Relaxed structures from a DFT study of amorphous Ru54Ta36N10; melt-quenched

They can include metastable forms, forms that only their symmetry keeps from distorting, and reference structures, such as a clean host or a free molecule. Many lattices were held, and may come from another functional. Learned potentials proposed many of the starting structures, and made any amorphous part.

A cell of the glass (14 N, 76 Ru and 50 Ta atoms), relaxed in PBEsol with its volume free:
140
Lattice="12.6625 0 0 0 12.6625 0 0 0 12.6625" pbc="T T T"
Ta 8.502 5.19 0.046
Ru 2.674 12.385 0.239
Ta 6.088 3.055 0.367
N 6.491 5.139 0.466
Ru 4.681 10.747 0.501
Ru 11.382 7.148 0.802
Ru 2.204 4.564 0.944
Ru 0.289 0.568 0.988
Ta 4.512 5.689 1.047
Ru 10.758 11.714 0.997
Ru 3.987 8.383 1.171
Ta 0.937 8.653 1.353
Ru 9.316 2.866 1.479
Ru 8.743 9.939 1.473
Ta 6.813 11.8 1.471
Ru 2.202 2.083 1.551
Ru 8.614 7.141 1.815
Ta 6.489 8.743 1.847
Ta 12.284 3.018 1.87
Ru 2.452 10.528 1.941
Ta 4.281 0.53 2.026
Ta 10.342 5.225 2.162
Ta 0.578 5.926 2.171
N 6.179 3.217 2.343
Ru 11.094 9.131 2.413
Ru 4.203 3.427 2.617
Ta 7.345 4.84 2.645
N 4.267 6.872 2.729
Ru 8.402 0.711 2.756
Ta 12.644 11.292 2.754
N 6.247 0.599 2.881
Ru 10.935 1.087 2.961
Ru 4.869 10.281 3.065
N 1.294 7.612 3.207
Ru 9.971 11.412 3.38
Ru 0.898 0.99 3.546
Ru 1.544 3.851 3.453
Ru 6.146 6.832 3.732
Ta 3.217 8.385 3.691
Ta 8.908 8.519 3.919
Ru 7.581 10.726 3.881
N 3.818 0.263 3.978
Ta 6.576 2.299 4.041
Ta 3.608 5.392 4.099
Ta 9.436 3.004 4.176
Ru 11.773 4.849 4.187
Ru 9.282 5.906 4.333
Ta 2.506 11.467 4.281
Ta 3.036 2.016 4.531
N 10.848 8.787 4.516
Ta 0.2 8.87 4.487
Ta 5.59 12.178 4.631
Ru 1.325 6.229 4.805
N 0.505 10.865 4.813
Ta 12.297 2.546 5.032
N 10.508 1.396 5.145
Ta 6.147 8.987 5.113
Ru 7.291 4.749 5.326
Ta 8.647 0.216 5.382
Ta 11.635 12.225 5.459
N 10.908 5.909 5.593
Ru 4.723 3.635 5.729
Ru 9.718 10.313 5.718
Ru 3.383 7.821 6.038
Ru 4.115 10.357 6.005
Ru 1.853 3.742 6.146
Ru 7.926 7.263 6.084
Ta 5.289 6.054 6.333
Ru 5.931 1.218 6.37
Ta 10.767 7.717 6.44
Ru 1.237 0.9 6.482
Ru 7.958 2.724 6.461
Ru 6.947 11.135 6.648
Ru 9.579 4.976 6.828
Ta 1.346 10.701 6.79
Ru 12.414 5.353 6.861
Ru 0.751 7.983 6.957
Ru 3.599 1.588 7.068
Ta 10.256 1.884 7.306
Ta 2.334 5.889 7.351
Ru 11.663 10.084 7.439
Ru 12.49 2.908 7.64
Ru 5.72 8.326 7.599
Ta 8.296 9.267 7.668
Ru 9.78 11.923 7.852
Ru 5.026 12.143 8.102
Ru 6.085 3.643 8.167
Ru 3.554 3.87 8.244
Ta 7.465 5.767 8.155
Ta 7.555 0.666 8.268
N 1.617 9.255 8.301
Ta 3.584 9.921 8.449
Ta 12.252 12.649 8.414
Ru 2.358 12.427 8.576
Ru 9.519 7.322 8.68
Ru 8.652 3.262 8.846
Ru 4.75 6.177 8.987
Ru 12.216 6.844 9.004
N 4.141 8.048 9.09
Ta 1.842 2.302 9.154
Ta 10.885 4.488 9.196
Ta 4.776 1.642 9.439
Ru 0.987 4.751 9.354
Ru 6.111 10.177 9.407
Ta 2.031 7.697 9.635
Ta 11.089 9.222 9.662
Ru 0.796 10.471 9.779
Ru 7.004 7.763 9.929
Ru 8.709 10.18 9.971
Ru 9.272 0.883 10.123
Ru 11.79 2.073 10.056
N 2.972 0.887 10.307
Ru 8.689 5.509 10.336
Ru 6.838 12.26 10.477
Ru 6.987 2.247 10.556
Ru 11.139 11.765 10.649
Ta 6.124 4.774 10.672
Ta 4.059 11.699 10.692
Ta 3.163 4.995 10.752
Ta 1.029 0.253 10.994
Ru 10.733 6.795 11.079
Ta 4.685 8.497 11.057
Ru 9.376 3.147 11.309
Ru 0.304 8.383 11.44
Ta 0.449 5.718 11.66
Ru 0.908 3.001 11.795
Ta 8.702 8.147 11.9
Ru 2.575 9.731 11.861
Ru 6.798 9.857 11.87
Ta 3.381 2.244 12.004
N 4.535 4.008 11.955
Ta 8.902 11.547 12.032
Ru 5.402 0.654 12.251
Ru 2.537 7.012 12.255
Ru 10.764 9.526 12.267
Ta 10.917 1.398 12.421
Ru 6.412 7.098 12.517
Ru 0.331 10.918 12.471
Ru 11.172 4.362 12.571
Ru 8.053 1.144 12.657

A cell of the glass (14 N, 76 Ru and 50 Ta atoms), relaxed in PBEsol with its volume free:
140
Lattice="12.6645 0 0 0 12.6645 0 0 0 12.6645" pbc="T T T"
Ru 3.87 6.734 0.107
Ta 7.006 0.517 0.179
Ta 12.255 10.297 0.205
Ru 0.026 4.616 0.344
Ta 9.501 11.178 0.325
Ta 5.801 5.008 0.456
Ta 6.863 10.095 0.507
Ta 3.599 10.774 0.647
Ta 2.632 4.508 0.688
Ru 10.108 4.876 0.665
Ru 6.324 7.65 0.776
Ta 7.973 3.143 0.964
Ta 11.034 7.548 1.002
Ru 11.42 0.144 1.1
Ru 1.167 6.848 1.116
N 10.604 9.637 1.349
Ru 11.026 2.726 1.532
Ru 8.238 6.175 1.472
Ta 4.938 2.46 1.63
Ru 3.004 0.699 1.721
Ru 1.049 11.972 1.729
Ru 8.743 8.87 1.78
Ru 1.521 9.511 1.855
Ru 5.282 12.152 1.933
Ta 0.781 2.445 2.181
Ta 3.419 7.779 2.377
Ru 5.27 9.594 2.439
Ta 9.206 0.913 2.499
Ru 4.318 5.134 2.681
Ru 7.785 11.402 2.664
Ta 11.859 5.144 2.826
Ru 6.645 1.387 3.045
N 8.141 2.721 3.03
N 11.259 7.095 2.985
Ta 6.873 4.552 3.141
Ru 6.327 7.128 3.145
Ru 9.551 4.283 3.234
Ru 1.686 5.103 3.152
Ta 10.401 10.63 3.245
Ru 11.847 0.32 3.394
Ru 3.039 2.91 3.484
Ta 0.463 7.849 3.606
Ta 3.192 10.979 3.672
Ta 9.421 6.772 3.786
N 11.89 9.422 3.841
Ru 1.617 0.732 4.022
N 9.377 8.921 3.98
Ru 4.325 0.615 4.125
Ru 7.394 9.115 4.108
Ru 0.616 10.837 4.12
Ru 11.117 2.541 4.231
Ru 2.747 6.987 4.65
Ta 6.018 11.19 4.644
Ru 0.715 3.217 4.731
Ru 4.732 8.683 4.802
Ru 9.802 0.231 5.006
Ta 5.165 2.921 5.149
N 6.795 4.311 5.11
Ta 8.323 2.765 5.159
Ta 5.407 6.006 5.268
Ru 3.119 4.715 5.396
Ru 0.322 5.678 5.374
Ru 2.14 9.34 5.481
Ru 6.939 0.659 5.653
Ru 8.452 11.034 5.703
Ta 10.678 4.651 5.85
N 9.424 6.321 5.819
Ta 11.413 9.345 5.843
Ru 2.771 2.09 5.923
Ru 9.054 8.387 5.976
Ta 12.17 12.152 5.954
Ru 2.201 12.11 6.116
Ru 4.235 10.439 6.612
Ta 6.567 8.887 6.75
Ta 4.534 0.321 6.769
Ta 10.808 1.837 6.792
Ta 0.954 7.602 6.93
Ru 6.803 4.481 7.027
Ru 11.146 7 7.006
N 4.507 2.341 7.212
Ta 3.804 7.654 7.18
Ru 0.638 1.387 7.262
Ta 1.167 3.986 7.28
N 11.313 10.723 7.307
Ru 8.713 0.438 7.582
Ta 8.417 6.29 7.619
Ta 4.307 4.351 7.705
Ta 6.617 2.055 7.811
Ru 6.617 11.269 7.773
Ru 9.043 3.31 7.857
N 8.398 8.362 7.95
Ta 2.056 10.271 8.001
Ta 9.307 10.241 8.07
Ru 5.776 6.622 8.255
Ru 11.975 9.13 8.521
Ru 11.831 3.496 8.582
Ru 2.405 5.833 8.642
N 2.643 3.676 8.801
Ta 11.672 12.035 8.827
Ru 4.797 9.357 8.892
Ru 1.825 12.581 8.905
Ru 4.271 12.065 9.013
Ru 9.956 5.17 9.214
Ta 12.387 6.109 9.168
N 7.752 10.566 9.428
Ru 10.29 1.525 9.506
Ru 9.96 7.765 9.467
Ru 1.611 8.255 9.491
Ta 3.925 2.155 9.688
Ru 6.396 4.329 9.695
Ru 0.179 1.507 9.84
Ta 7.365 8.509 9.78
Ru 6.29 0.864 9.941
Ta 3.89 7.257 10.167
Ta 8.791 12.228 10.264
Ta 8.096 2.562 10.422
Ru 0.538 10.599 10.393
Ta 1.422 3.728 10.48
Ta 6.061 11.058 10.576
Ru 10.565 10.103 10.663
Ru 3.106 10.586 10.704
Ru 4.064 4.665 10.963
Ru 6.136 6.57 11.078
Ru 12.29 8.228 11.128
Ta 11.099 3.533 11.186
Ta 8.384 5.413 11.241
Ru 1.553 6.104 11.259
Ru 11.478 12.545 11.322
Ru 10.988 6.243 11.426
Ru 4.981 9.004 11.711
Ta 1.655 12.563 11.749
Ru 5.654 2.706 11.785
Ru 8.662 7.874 11.944
N 7.716 11.473 11.913
Ru 4.46 0.201 11.992
N 9.175 3.488 11.995
Ta 2.047 8.662 12.15
Ru 2.901 2.314 12.157
Ru 9.628 1.438 12.312
Ru 0.198 1.991 12.387

A cell of the glass (14 N, 76 Ru and 50 Ta atoms), relaxed in PBEsol with its volume free:
140
Lattice="12.6238 0 0 0 12.6238 0 0 0 12.6238" pbc="T T T"
Ru 0.225 6.585 0.007
Ta 11.096 4.624 0.068
Ta 7.231 9.559 0.113
Ru 6.827 3.042 0.208
Ru 9.742 10.147 0.193
Ru 4.352 12.173 0.469
Ta 5.864 5.728 0.648
Ta 9.73 7.502 0.696
Ru 2.406 7.893 0.918
Ru 1.796 12.055 1.034
N 4.452 7.307 1.114
Ta 9.345 2.459 1.176
Ta 1.265 4.563 1.179
N 5.081 3.826 1.278
Ru 8.492 5.104 1.324
Ru 4.625 9.332 1.54
Ru 12.133 0.945 1.609
Ta 4.77 1.713 1.592
Ta 11.581 11.191 1.709
Ru 12.183 8.542 1.78
Ru 8.765 11.902 1.922
Ru 6.977 7.508 2.027
Ru 11.816 3.32 2.139
N 6.793 9.663 2.11
Ru 11.196 5.987 2.227
Ru 1.941 1.927 2.28
Ru 7.31 1.444 2.413
Ta 6.045 11.661 2.423
Ru 8.905 9.255 2.54
N 2.445 5.423 2.587
Ta 2.202 9.881 2.598
Ta 6.735 4.054 2.904
N 10.89 9.664 3.02
Ta 3.717 3.897 3.12
Ta 1.015 6.913 3.139
Ta 3.956 7.047 3.102
Ru 3.523 12.204 3.053
Ru 0.904 12.208 3.406
Ru 8.758 6.575 3.505
Ru 9.806 1.123 3.553
Ta 9.777 4.012 3.644
N 5.124 5.326 3.722
Ru 1.165 4.15 3.843
Ta 10.726 7.906 4.149
Ta 6.667 9.47 4.148
Ta 12.234 1.822 4.203
Ta 9.671 11.034 4.227
Ru 5.366 1.606 4.284
Ta 12.522 10.08 4.349
Ru 4.187 9.633 4.35
Ru 7.463 12.544 4.429
Ta 2.652 1.393 4.596
N 2.518 6.967 4.596
Ru 6.118 6.94 4.662
Ru 7.837 2.49 4.783
Ru 11.583 5.473 4.842
N 3.996 3.002 4.936
Ru 7.853 5.041 5.225
Ru 1.898 8.771 5.288
Ru 8.502 8.458 5.419
Ru 2.445 11.49 5.482
Ru 11.692 12.362 5.477
Ta 5.143 11.719 5.607
Ta 5.233 4.512 5.715
Ta 1.359 5.919 5.948
Ru 0.075 3.487 6.02
Ta 9.42 0.873 6.157
Ta 3.932 7.335 6.172
Ru 7.819 10.888 6.244
Ru 10.018 3.726 6.291
Ru 11.957 7.813 6.362
Ru 10.513 10.101 6.401
N 3.342 5.324 6.462
Ru 9.644 6.373 6.5
Ta 2.743 3.288 6.637
Ru 1.123 1.151 6.831
Ru 6.014 8.984 6.774
Ru 3.888 0.903 6.933
Ru 0.53 10.251 6.88
Ru 6.756 0.947 7.026
Ru 3.614 9.768 7.127
Ta 7.474 3.487 7.254
Ta 6.83 6.612 7.252
Ru 11.752 5.345 7.521
Ru 11.45 1.944 7.642
N 5.8 4.885 7.761
N 0.986 6.339 7.996
Ta 8.679 9.102 7.97
Ta 11.729 12.064 8.08
Ta 1.498 8.326 8.218
Ta 2.187 11.83 8.15
Ru 9.113 11.864 8.242
Ta 5.001 3.042 8.442
Ru 0.769 3.417 8.447
Ru 6.513 10.952 8.444
Ta 2.835 5.477 8.488
Ru 9.085 2.103 8.567
Ru 9.315 4.774 8.589
Ru 10.63 7.217 8.681
Ru 11.405 9.463 8.699
Ru 4.219 7.62 8.847
Ta 4.676 12.556 9.031
Ru 8.178 6.8 9.384
Ta 7.232 0.771 9.637
Ru 2.939 2.256 9.572
Ta 6.461 8.755 9.725
Ru 3.814 10.07 9.707
Ta 0.611 1.243 9.829
Ta 11.089 3.571 9.839
N 3.755 4.262 9.834
Ta 5.742 5.632 9.819
Ru 0.256 6.003 9.825
Ru 0.93 10.648 9.942
Ru 10.703 0.661 10.054
Ru 6.91 3.191 10.094
Ta 8.464 11.05 10.545
Ru 9.312 8.725 10.643
Ru 11.109 10.874 10.725
Ru 2.057 8.218 10.772
Ru 2.762 12.452 10.849
Ta 12 8.274 10.892
Ru 0.936 3.68 10.987
Ru 10.297 6.211 10.966
Ru 5.849 11.043 11.182
Ru 5.101 1.239 11.285
Ru 8.991 2.088 11.336
Ta 2.544 5.783 11.332
Ta 8.363 4.65 11.42
N 4.622 5.797 11.618
Ta 4.504 3.643 11.679
Ta 4.631 7.897 11.732
Ru 7.532 7.091 11.863
Ru 0.053 12.411 11.874
Ru 11.624 2.203 12.055
Ta 2.967 10.211 12.244
N 2.511 3.908 12.319
Ta 2.249 1.808 12.396
Ru 10.157 0.075 12.51
Ru 0.437 9.919 12.516
Ta 7.278 0.332 12.604
